Relaxed surfaces of ZrAsP (C2/m)

Miller indices refer to the conventional cell with roughly a = 9.5 Å, b = 3.6 Å, c = 7.8 Å, beta = 119.5°. A slab's termination, or an adsorbate's site, needn't be the most stable one. Unless it was free, the lattice is the bulk crystal's, which may come from another functional.

A (10-1) slab (10 As, 10 P and 10 Zr atoms), relaxed in r2SCAN:
30
Lattice="3.6776 0 0 0 9.1252 0 0 0 31.2313" pbc="T T F"
As 0 3.192 7.578
P 0 6.782 8.145
Zr 1.839 4.981 8.733
Zr 1.839 1.48 9.037
P 0 8.684 9.153
As 0 3.265 10.059
As 1.839 6.647 10.873
P 1.839 1.184 11.636
Zr 0 8.403 11.938
Zr 0 4.921 12.34
P 1.839 2.995 12.843
As 1.839 6.653 13.42
As 0 0.806 14.341
P 0 4.463 14.991
Zr 1.839 2.529 15.455
Zr 1.839 8.192 15.777
P 0 6.258 16.24
As 0 0.79 16.89
As 1.839 4.068 17.811
P 1.839 7.725 18.389
Zr 0 5.8 18.891
Zr 0 2.317 19.294
P 1.839 0.412 19.595
As 1.839 4.073 20.358
As 0 7.456 21.173
P 0 2.036 22.078
Zr 1.839 0.116 22.195
Zr 1.839 5.74 22.498
P 0 3.939 23.086
As 0 7.529 23.654

A (20-1) slab (6 As, 6 P and 6 Zr atoms), relaxed in r2SCAN:
18
Lattice="3.6776 0 0 1.8388 6.749 0 0 0 26.9102" pbc="T T F"
P 3.678 3.513 7.165
As 1.84 0.569 7.62
Zr 1.839 5.064 8.105
Zr 3.678 1.948 9.173
As 3.678 6.305 9.852
P 1.84 3.582 10.197
P 1.839 4.436 12.173
As 3.678 1.706 12.315
Zr 3.678 6.309 12.756
Zr 1.838 2.674 14.154
As 3.678 0.528 14.595
P 3.677 4.546 14.737
P 3.677 5.401 16.713
As 1.838 2.678 17.058
Zr 3.677 0.285 17.737
Zr 3.677 3.919 18.805
As 1.838 1.664 19.29
P 1.838 5.47 19.745
